Relaxed structures from a DFT study of one Ti atom on free-standing pristine monolayer 1H-WS2

They can include metastable forms and reference structures, such as a clean host or a free molecule. Learned potentials proposed many of the starting structures, and made any amorphous part.

A slab (S54TiW27, net moment 2 μB), relaxed in r2SCAN+rVV10:
82
Lattice="14.2655 8.2362 0 -14.2655 8.2362 0 0 0 17" pbc="T T F"
S 1.59 0.921 6.176
S -3.171 3.648 6.186
S -0.002 3.649 6.186
S -6.343 3.662 6.174
S 3.171 3.663 6.173
S 6.346 3.666 6.173
S -11.097 6.41 6.176
S -7.924 6.409 6.169
S -4.752 6.405 6.173
S -1.586 6.398 6.18
S 1.58 6.405 6.173
S 4.752 6.409 6.169
S 7.925 6.41 6.177
S 11.105 6.418 6.218
S 12.679 9.124 6.226
S -9.508 9.156 6.172
S -6.336 9.154 6.171
S -3.166 9.153 6.182
S -0.007 9.154 6.182
S 3.164 9.154 6.172
S 6.336 9.156 6.172
S 9.504 9.157 6.177
S -4.745 11.904 6.188
S -1.586 11.9 6.193
S 1.573 11.904 6.188
S 4.747 11.902 6.173
S -0.012 14.654 6.218
W 3.176 1.834 7.741
W -7.929 4.579 7.734
W -4.759 4.578 7.739
W -1.586 4.57 7.749
W 1.587 4.578 7.739
W 4.757 4.579 7.734
W 7.924 4.58 7.744
W -12.66 7.342 7.746
W -9.505 7.324 7.735
W -6.339 7.322 7.734
W -3.171 7.318 7.741
W -0.002 7.318 7.741
W 3.167 7.322 7.734
W 6.333 7.324 7.735
W 9.488 7.341 7.747
W -7.921 10.07 7.735
W -4.757 10.064 7.742
W 1.584 10.064 7.742
W 4.749 10.07 7.735
W 7.918 10.07 7.741
W 3.169 12.816 7.744
W 0.029 1.821 7.752
W -1.586 10.067 7.753
W 11.065 10.057 7.753
W -3.164 12.807 7.764
W -0.009 12.807 7.764
W -1.587 15.536 7.801
S -6.348 3.667 9.301
S -3.181 3.665 9.308
S 0.009 3.665 9.308
S 3.176 3.667 9.301
S 6.337 3.662 9.3
S -11.076 6.409 9.307
S -7.923 6.408 9.298
S -4.759 6.407 9.302
S -1.586 6.404 9.305
S 1.587 6.407 9.302
S 4.75 6.408 9.298
S 7.904 6.408 9.307
S -6.343 9.149 9.3
S -3.175 9.145 9.308
S 0.002 9.145 9.308
S 3.17 9.149 9.3
S -12.657 9.159 9.323
S -9.501 9.155 9.3
S 6.329 9.155 9.3
S 9.485 9.158 9.324
S -4.767 11.886 9.311
S -1.586 11.886 9.335
S 1.595 11.886 9.311
S 4.756 11.898 9.3
S -1.586 0.951 9.357
S 11.012 6.384 9.388
S 0.079 14.622 9.386
Ti -1.588 15.494 10.831

A slab (S54TiW27, net moment 2 μB), relaxed in r2SCAN+rVV10:
82
Lattice="14.2655 8.2362 0 -14.2655 8.2362 0 0 0 17" pbc="T T F"
S -1.574 0.914 6.143
S 1.573 0.908 6.148
S -0.001 3.631 6.135
S -6.349 3.666 6.096
S -3.173 3.659 6.106
S 3.172 3.669 6.089
S 6.347 3.665 6.081
S -11.123 6.421 6.136
S -7.939 6.41 6.1
S -4.758 6.404 6.092
S -1.584 6.388 6.104
S 1.581 6.393 6.1
S 4.756 6.413 6.084
S 7.933 6.414 6.089
S 11.11 6.415 6.111
S -9.503 9.149 6.089
S -6.335 9.149 6.084
S -3.168 9.143 6.088
S 0 9.142 6.096
S 3.166 9.151 6.092
S 6.334 9.159 6.089
S 9.507 9.158 6.097
S -4.745 11.901 6.089
S -1.582 11.892 6.097
S 1.582 11.896 6.105
S 4.74 11.908 6.104
S 0.004 14.653 6.143
W 3.197 1.847 7.642
W 4.764 4.584 7.647
W 7.929 4.579 7.648
W 6.34 7.325 7.649
W -7.915 10.071 7.647
W -4.752 10.065 7.649
W 0.002 1.823 7.726
W -7.932 4.58 7.663
W -4.763 4.58 7.661
W -1.59 4.567 7.679
W 1.592 4.57 7.672
W -12.687 7.327 7.726
W -9.512 7.331 7.673
W -6.342 7.323 7.654
W -3.173 7.317 7.657
W 0 7.314 7.662
W 3.17 7.319 7.654
W 9.509 7.326 7.663
W 12.67 7.315 7.702
W -1.588 10.056 7.656
W 1.584 10.058 7.661
W 4.75 10.067 7.657
W 7.915 10.07 7.657
W 11.076 10.071 7.666
W -3.167 12.809 7.663
W -0.007 12.793 7.665
W 3.159 12.812 7.679
S -3.189 3.667 9.237
S 3.196 3.673 9.223
S 6.348 3.666 9.209
S -7.922 6.411 9.225
S -4.76 6.411 9.222
S -1.59 6.408 9.228
S 1.59 6.407 9.225
S 4.76 6.409 9.214
S 7.92 6.406 9.216
S 11.07 6.392 9.246
S -3.175 9.147 9.218
S -0.003 9.143 9.222
S 3.171 9.145 9.221
S -9.488 9.169 9.223
S -6.336 9.155 9.214
S 6.333 9.15 9.219
S 9.488 9.154 9.23
S -4.759 11.893 9.215
S -1.594 11.876 9.229
S 1.58 11.877 9.236
S 4.754 11.893 9.228
S 7.916 11.899 9.223
S 1.653 0.956 9.314
S 0.002 3.678 9.262
S -11.08 6.4 9.262
S 12.638 9.148 9.295
S -0.025 14.606 9.295
Ti 0.01 0.004 10.919

A slab (S54TiW27, net moment 2 μB), relaxed in r2SCAN+rVV10:
82
Lattice="14.2655 8.2362 0 -14.2655 8.2362 0 0 0 17" pbc="T T F"
S -1.557 0.916 6.218
S 0.018 3.621 6.227
S -6.325 3.654 6.172
S -3.158 3.655 6.176
S 3.195 3.655 6.176
S -11.088 6.403 6.188
S -7.914 6.4 6.172
S -4.738 6.397 6.173
S -1.566 6.382 6.186
S 1.602 6.383 6.186
S 4.775 6.397 6.173
S 7.95 6.4 6.172
S -9.492 9.144 6.176
S -6.319 9.143 6.169
S -3.148 9.139 6.173
S 0.018 9.132 6.18
S 3.184 9.139 6.173
S 6.356 9.143 6.169
S 9.529 9.144 6.176
S -12.672 9.152 6.218
S -7.903 11.891 6.172
S -4.731 11.888 6.171
S -1.561 11.888 6.182
S 1.598 11.888 6.182
S 4.768 11.889 6.171
S -3.141 14.639 6.188
S 0.018 14.635 6.193
W -3.173 1.84 7.746
W -7.912 4.568 7.734
W -4.744 4.568 7.741
W 4.78 4.568 7.74
W -9.492 7.314 7.743
W -6.325 7.314 7.734
W -3.154 7.312 7.739
W 0.018 7.303 7.748
W 3.191 7.312 7.739
W 6.361 7.314 7.734
W 9.528 7.314 7.743
W -11.056 10.076 7.746
W -7.9 10.059 7.735
W -4.734 10.056 7.734
W -1.566 10.052 7.741
W 1.603 10.052 7.741
W 4.771 10.057 7.734
W 7.937 10.059 7.735
W -6.317 12.804 7.734
W -3.152 12.799 7.741
W 3.188 12.799 7.741
W 0.018 1.795 7.801
W -1.597 4.555 7.753
W 1.634 4.555 7.752
W 0.018 12.802 7.753
W -1.56 15.542 7.765
W 1.596 15.542 7.765
S -3.177 3.657 9.324
S 3.213 3.657 9.323
S -7.905 6.396 9.3
S -4.744 6.402 9.3
S -1.576 6.399 9.308
S 1.613 6.399 9.308
S 4.78 6.401 9.3
S 7.942 6.396 9.3
S -9.472 9.143 9.306
S -6.318 9.143 9.297
S -3.154 9.141 9.301
S 0.018 9.138 9.305
S 3.191 9.141 9.301
S 6.354 9.143 9.297
S 9.508 9.143 9.306
S -7.897 11.889 9.299
S -4.738 11.883 9.3
S -1.57 11.879 9.308
S 1.606 11.879 9.308
S 4.775 11.883 9.3
S 7.933 11.889 9.3
S -3.163 14.62 9.311
S 0.018 14.62 9.336
S 3.2 14.621 9.311
S 0.019 3.684 9.358
S -12.581 9.119 9.386
S 12.617 9.119 9.386
Ti 0.017 1.751 10.831

A slab (S54TiW27, net moment 2 μB), relaxed in r2SCAN+rVV10:
82
Lattice="14.2655 8.2362 0 -14.2655 8.2362 0 0 0 17" pbc="T T F"
S 0.001 3.692 5.928
S 12.691 9.137 5.926
S -3.204 14.614 5.928
S -3.162 3.594 5.991
S 3.179 3.65 5.969
S -7.921 6.394 5.983
S -4.749 6.382 5.979
S -1.586 6.396 5.97
S 1.594 6.405 5.97
S 4.761 6.4 5.976
S 7.926 6.4 5.97
S -12.66 9.134 5.951
S -9.509 9.147 5.979
S -6.337 9.134 5.98
S -3.169 9.137 5.976
S 0.005 9.143 5.974
S 3.179 9.145 5.98
S 6.357 9.145 5.979
S 9.565 9.166 5.991
S -7.922 11.884 5.974
S -4.758 11.878 5.97
S -1.578 11.882 5.969
S 1.582 11.886 5.979
S 4.761 11.888 5.983
S 7.937 11.882 5.982
S 0.019 14.621 5.95
S 3.174 14.632 5.975
W 3.171 1.834 7.537
W -0.009 1.855 7.454
W -4.741 4.551 7.542
W -1.576 4.556 7.526
W 1.586 4.568 7.524
W 4.76 4.568 7.537
W -9.511 7.314 7.543
W -6.333 7.305 7.544
W -3.166 7.306 7.538
W 0.004 7.31 7.534
W 3.175 7.313 7.54
W 6.348 7.313 7.538
W 9.525 7.311 7.526
W 12.648 7.304 7.454
W -7.921 10.056 7.542
W -4.752 10.054 7.54
W -1.583 10.054 7.537
W 1.589 10.056 7.542
W 4.766 10.056 7.544
W 7.947 10.055 7.542
W -6.336 12.802 7.534
W -3.17 12.803 7.524
W -0.01 12.797 7.537
W 3.169 12.804 7.543
W 6.348 12.799 7.545
W 1.58 15.552 7.517
W 11.189 10.005 7.574
S 1.562 0.916 9.106
S -3.135 3.624 9.097
S -0.015 3.627 9.078
S 3.17 3.664 9.097
S -7.922 6.395 9.106
S -4.743 6.384 9.105
S -1.58 6.386 9.095
S 1.585 6.39 9.097
S 4.762 6.398 9.101
S 7.938 6.399 9.095
S 11.11 6.424 9.078
S -9.51 9.147 9.103
S -6.334 9.138 9.105
S -3.167 9.137 9.101
S 0.002 9.137 9.101
S 3.178 9.141 9.105
S 6.358 9.14 9.105
S 9.553 9.127 9.096
S -7.919 11.89 9.101
S -4.749 11.893 9.097
S -1.595 11.883 9.097
S 1.582 11.887 9.102
S 4.759 11.888 9.106
S 7.94 11.88 9.108
S 3.16 14.64 9.097
S -0.019 14.65 9.106
Ti 13.442 8.704 9.653
S 12.1 9.476 11.074

A slab (S54TiW27, net moment 2 μB), relaxed in r2SCAN+rVV10:
82
Lattice="14.2655 8.2362 0 -14.2655 8.2362 0 0 0 17" pbc="T T F"
S 10.688 6.437 5.893
W -2.275 14.423 7.558
S -1.562 12.024 7.738
S 0 3.639 7.833
S -6.318 3.664 7.844
S 3.19 3.675 7.825
S 6.368 3.683 7.842
S -7.905 6.421 7.84
S -4.743 6.415 7.833
S -1.58 6.408 7.814
S 1.6 6.42 7.804
S 4.791 6.424 7.82
S -9.49 9.171 7.843
S -6.326 9.174 7.844
S -3.177 9.177 7.822
S -0.003 9.187 7.805
S 3.189 9.174 7.814
S 6.369 9.167 7.836
S 1.607 11.926 7.827
S 4.772 11.922 7.837
S 0.062 14.656 7.827
S 1.597 0.937 7.853
S -3.162 3.637 7.856
S -11.073 6.44 7.855
S 8.005 6.43 7.869
S 12.621 9.027 7.922
S 9.552 9.133 7.872
S -4.74 11.921 7.878
W 0.007 1.822 9.423
W 3.188 1.855 9.402
W -7.905 4.589 9.402
W -4.739 4.591 9.405
W -1.572 4.585 9.392
W 1.597 4.594 9.375
W 4.772 4.599 9.389
W 7.947 4.597 9.419
W -9.483 7.34 9.41
W -6.322 7.338 9.401
W -3.153 7.34 9.382
W 0.009 7.342 9.361
W 3.187 7.339 9.371
W 6.367 7.339 9.397
W 9.605 7.331 9.441
W -12.64 7.367 9.439
W -7.91 10.088 9.408
W -4.743 10.079 9.417
W -1.594 10.113 9.368
W 1.593 10.088 9.371
W 4.77 10.082 9.389
W 7.945 10.072 9.415
W 0.026 12.818 9.411
W 3.183 12.836 9.402
W 11.09 10.062 9.459
W -3.168 12.824 9.457
Ti 12.674 7.414 9.726
S -1.561 6.429 10.938
S 1.593 6.432 10.928
S 4.767 6.43 10.948
S -3.134 9.172 10.95
S -0.01 9.175 10.92
S 3.173 9.164 10.937
S 1.614 0.947 10.983
S -6.324 3.675 10.97
S -3.159 3.7 10.98
S 0.026 3.689 10.951
S 3.181 3.696 10.951
S 6.343 3.688 10.966
S -11.058 6.426 10.983
S -7.899 6.418 10.968
S -4.729 6.43 10.959
S 7.96 6.44 10.967
S 9.503 9.139 11.002
S -9.493 9.175 10.97
S -6.331 9.161 10.972
S 6.345 9.164 10.961
S -4.788 11.894 11.016
S -1.559 11.908 10.962
S 1.606 11.895 10.959
S 4.769 11.908 10.959
S 0.086 14.617 11.044
S -1.557 1.032 11.107
S -3.2 14.613 11.095

A slab (S54TiW27), relaxed in r2SCAN+rVV10:
82
Lattice="14.2655 8.2362 0 -14.2655 8.2362 0 0 0 17" pbc="T T F"
S -6.345 9.155 6.349
S 4.745 11.901 6.349
S 1.55 0.937 6.423
S -3.181 3.66 6.443
S 3.171 3.66 6.372
S 6.346 3.667 6.35
S -1.586 6.344 6.428
S -11.115 6.417 6.365
S -7.939 6.413 6.35
S -4.759 6.412 6.367
S 1.584 6.407 6.372
S 4.765 6.412 6.353
S 7.943 6.418 6.365
S 11.097 6.412 6.38
S -3.168 9.129 6.362
S -0.004 9.128 6.363
S -9.528 9.161 6.364
S 3.172 9.153 6.351
S 6.355 9.16 6.362
S 9.549 9.176 6.425
S -4.751 11.893 6.353
S -1.586 11.887 6.359
S 1.578 11.892 6.353
S 7.916 11.896 6.367
S -0.004 14.649 6.38
S -1.584 0.94 6.477
S -0.002 3.652 6.458
W 3.175 1.838 7.949
W -4.807 4.601 7.943
W 4.77 4.582 7.92
W -9.518 7.325 7.922
W -6.356 7.33 7.917
W -3.186 7.316 7.942
W 0.013 7.316 7.944
W 3.182 7.329 7.921
W 6.347 7.326 7.922
W 9.514 7.315 7.949
W -7.926 10.072 7.915
W -4.756 10.062 7.916
W -1.586 10.055 7.924
W 1.583 10.061 7.917
W 4.754 10.071 7.915
W 7.918 10.077 7.945
W -6.335 12.813 7.917
W -3.171 12.8 7.925
W -0.001 12.799 7.925
W 3.162 12.811 7.917
W 6.322 12.82 7.917
W 0.007 1.847 8.036
W -3.164 1.869 8.024
W -1.599 4.503 8.004
W 1.63 4.6 7.952
W -1.587 15.517 7.963
W 1.581 15.552 7.951
S 3.22 3.673 9.507
S -7.939 6.413 9.482
S -4.793 6.44 9.501
S -1.588 6.399 9.509
S 1.619 6.441 9.506
S 4.767 6.414 9.484
S 7.918 6.399 9.493
S -12.644 9.133 9.537
S 9.485 9.143 9.527
S -9.497 9.152 9.491
S -6.347 9.159 9.479
S -3.175 9.153 9.491
S 0.002 9.153 9.493
S 3.175 9.16 9.48
S 6.328 9.153 9.49
S -7.914 11.899 9.481
S -4.759 11.886 9.482
S -1.586 11.88 9.486
S 1.586 11.886 9.483
S 4.742 11.899 9.479
S 7.873 11.91 9.503
S -3.187 14.599 9.511
S 0.014 14.599 9.511
S 3.177 14.632 9.493
S -3.361 3.743 9.68
S 0.187 3.727 9.684
S 12.691 8.988 9.669
Ti -1.595 2.781 10.651

A slab (S54TiW27, net moment 2 μB), relaxed in r2SCAN+rVV10:
82
Lattice="14.2655 8.2362 0 -14.2655 8.2362 0 0 0 17" pbc="T T F"
S 1.556 6.626 6.85
S -9.253 8.987 6.838
S 9.238 9.006 6.848
S -0.01 3.813 6.922
S -7.824 6.307 6.926
S 7.802 6.321 6.927
S -11.036 6.384 6.949
S -4.701 6.352 6.938
S 4.674 6.356 6.938
S -1.585 6.57 6.87
S 12.354 9.03 6.856
S -12.433 9.075 6.894
S -6.251 9.095 6.929
S 6.222 9.099 6.928
S -3.16 9.197 6.93
S 3.131 9.217 6.929
S -0.023 9.276 6.924
S -7.972 11.838 6.937
S 7.946 11.828 6.938
S -4.799 11.881 6.926
S 4.763 11.891 6.928
S -1.609 11.964 6.936
S 1.568 11.968 6.937
S -0.027 14.723 6.942
S -3.096 3.578 7.017
S 3.06 3.573 7.006
S 10.99 6.367 6.95
Ti -1.249 2.28 8.5
W 1.319 2.503 8.5
W -4.721 4.514 8.5
W 4.706 4.522 8.5
W -1.565 4.867 8.5
W 1.525 4.979 8.5
W -9.367 7.234 8.5
W 9.345 7.247 8.5
W -12.643 7.306 8.5
W -6.268 7.261 8.5
W 6.238 7.268 8.5
W 12.582 7.299 8.5
W -3.151 7.371 8.5
W 3.13 7.392 8.5
W -0.023 7.469 8.5
W -10.687 9.764 8.5
W 10.689 9.826 8.5
W -7.828 9.987 8.5
W 7.798 9.976 8.5
W -4.735 10.067 8.5
W -1.6 10.144 8.5
W 1.559 10.146 8.5
W 4.706 10.078 8.5
W -6.405 12.75 8.5
W 6.378 12.744 8.5
W -3.237 12.801 8.5
W 3.194 12.813 8.5
W -0.023 12.889 8.5
S -3.096 3.578 9.983
S 3.06 3.573 9.994
S -0.01 3.812 10.078
S -7.824 6.307 10.074
S 7.802 6.321 10.073
S -11.037 6.384 10.051
S -4.701 6.352 10.063
S 4.674 6.356 10.062
S 10.99 6.367 10.05
S -1.584 6.57 10.13
S 12.354 9.03 10.144
S -12.433 9.075 10.105
S -6.251 9.095 10.071
S 6.222 9.099 10.073
S -3.16 9.197 10.07
S 3.131 9.217 10.071
S -0.023 9.276 10.076
S -7.972 11.838 10.063
S 7.946 11.828 10.063
S -4.799 11.881 10.074
S 4.763 11.891 10.072
S -1.609 11.964 10.064
S 1.568 11.968 10.063
S -0.027 14.723 10.058
S 1.556 6.626 10.15
S -9.253 8.987 10.162
S 9.238 9.006 10.152

A slab (S54TiW27, net moment 2 μB), relaxed in r2SCAN+rVV10:
82
Lattice="14.2655 8.2362 0 -14.2655 8.2362 0 0 0 17" pbc="T T F"
S -1.584 0.94 5.929
S -12.644 9.144 5.931
S 9.476 9.144 5.931
S -6.341 3.682 5.972
S -3.171 3.696 5.954
S 0.004 3.696 5.954
S 3.174 3.682 5.973
S 6.346 3.677 5.979
S -11.096 6.418 5.974
S -7.922 6.423 5.978
S -4.758 6.417 5.983
S -1.584 6.423 5.979
S 1.59 6.417 5.983
S 4.754 6.423 5.978
S 7.929 6.418 5.974
S 11.144 6.455 5.995
S -9.498 9.167 5.974
S -6.333 9.171 5.983
S -3.167 9.169 5.987
S 0 9.169 5.987
S 3.165 9.171 5.983
S 6.33 9.167 5.974
S -4.743 11.923 5.982
S -1.584 11.922 5.986
S 1.576 11.923 5.982
S 4.752 11.913 5.979
S -0.046 14.691 5.995
W 0.026 1.818 7.457
W 3.172 1.843 7.527
W -7.927 4.592 7.54
W -4.765 4.583 7.54
W -1.584 4.582 7.52
W 1.597 4.583 7.54
W 4.759 4.592 7.54
W 7.931 4.595 7.542
W -12.685 7.347 7.53
W -9.509 7.338 7.537
W -6.339 7.338 7.546
W -3.169 7.332 7.547
W 0.002 7.332 7.547
W 3.172 7.338 7.546
W 6.342 7.338 7.537
W 9.517 7.347 7.53
W -7.922 10.083 7.543
W -4.75 10.089 7.547
W -1.584 10.088 7.549
W 1.583 10.089 7.547
W 4.754 10.083 7.543
W 7.926 10.079 7.527
W 11.072 10.055 7.457
W -3.161 12.844 7.545
W -0.006 12.845 7.546
W 3.167 12.831 7.542
W 12.682 7.442 7.578
S 1.557 0.927 9.081
S -3.166 3.648 9.11
S -0.002 3.648 9.11
S -6.349 3.667 9.1
S 3.181 3.667 9.1
S 6.345 3.679 9.104
S -11.102 6.428 9.098
S -7.928 6.423 9.104
S -4.757 6.416 9.106
S -1.584 6.406 9.1
S 1.59 6.416 9.106
S 4.761 6.423 9.104
S 7.934 6.428 9.099
S 11.104 6.463 9.1
S -9.516 9.167 9.101
S -6.337 9.171 9.108
S -3.168 9.167 9.11
S 0 9.167 9.11
S 3.17 9.171 9.108
S 6.348 9.167 9.101
S 9.541 9.163 9.081
S -4.748 11.926 9.109
S -1.584 11.927 9.112
S 1.58 11.926 9.109
S 4.753 11.915 9.104
S -0.006 14.699 9.1
Ti -1.584 1.808 9.655
S 12.68 8.492 11.071

A slab (S54TiW27, net moment 2 μB), relaxed in r2SCAN+rVV10:
82
Lattice="14.2655 8.2362 0 -14.2655 8.2362 0 0 0 17" pbc="T T F"
S 12.694 8.49 5.927
Ti -1.571 1.801 7.347
S 1.57 0.92 7.921
S -3.153 3.641 7.893
S 0.011 3.641 7.893
S -6.336 3.66 7.902
S 3.194 3.66 7.902
S 6.358 3.672 7.898
S -11.089 6.421 7.904
S -7.916 6.416 7.898
S -4.744 6.409 7.896
S -1.571 6.399 7.902
S 1.602 6.409 7.896
S 4.773 6.416 7.898
S 7.947 6.421 7.904
S 11.116 6.456 7.902
S -9.503 9.16 7.902
S -6.325 9.164 7.894
S -3.155 9.16 7.892
S 0.013 9.16 7.892
S 3.182 9.164 7.894
S 6.361 9.16 7.902
S 9.553 9.156 7.921
S -4.735 11.919 7.893
S -1.571 11.92 7.89
S 1.593 11.919 7.893
S 4.766 11.908 7.898
S 0.007 14.693 7.902
W 12.694 7.435 9.424
W 0.039 1.811 9.545
W -7.914 4.585 9.462
W -4.752 4.576 9.462
W -1.571 4.575 9.482
W 1.61 4.576 9.462
W 4.772 4.585 9.462
W 7.944 4.588 9.46
W -12.672 7.34 9.472
W -9.497 7.331 9.465
W -6.327 7.331 9.457
W -3.156 7.325 9.456
W 0.014 7.325 9.456
W 3.184 7.331 9.457
W 6.355 7.331 9.465
W 9.53 7.34 9.472
W 11.084 10.047 9.545
W -11.081 10.072 9.475
W -7.909 10.076 9.459
W -4.737 10.082 9.455
W -1.571 10.081 9.453
W 1.595 10.082 9.455
W 4.767 10.076 9.459
W 7.939 10.072 9.475
W -3.149 12.838 9.457
W 0.006 12.838 9.456
W 3.18 12.824 9.46
S -6.329 3.675 11.03
S -3.159 3.688 11.049
S 0.016 3.688 11.049
S 3.187 3.675 11.03
S 6.359 3.67 11.023
S -11.083 6.41 11.028
S -7.909 6.416 11.025
S -4.745 6.41 11.019
S -1.571 6.416 11.023
S 1.603 6.41 11.019
S 4.767 6.416 11.025
S 7.941 6.41 11.029
S 11.156 6.448 11.007
S -9.485 9.16 11.029
S -6.32 9.164 11.019
S -3.154 9.162 11.015
S 0.012 9.162 11.015
S 3.178 9.164 11.019
S 6.343 9.16 11.029
S -4.731 11.916 11.02
S -1.571 11.915 11.016
S 1.588 11.916 11.02
S 4.764 11.906 11.023
S -0.033 14.684 11.007
S -1.571 0.933 11.073
S -12.631 9.137 11.071
S 9.489 9.137 11.071
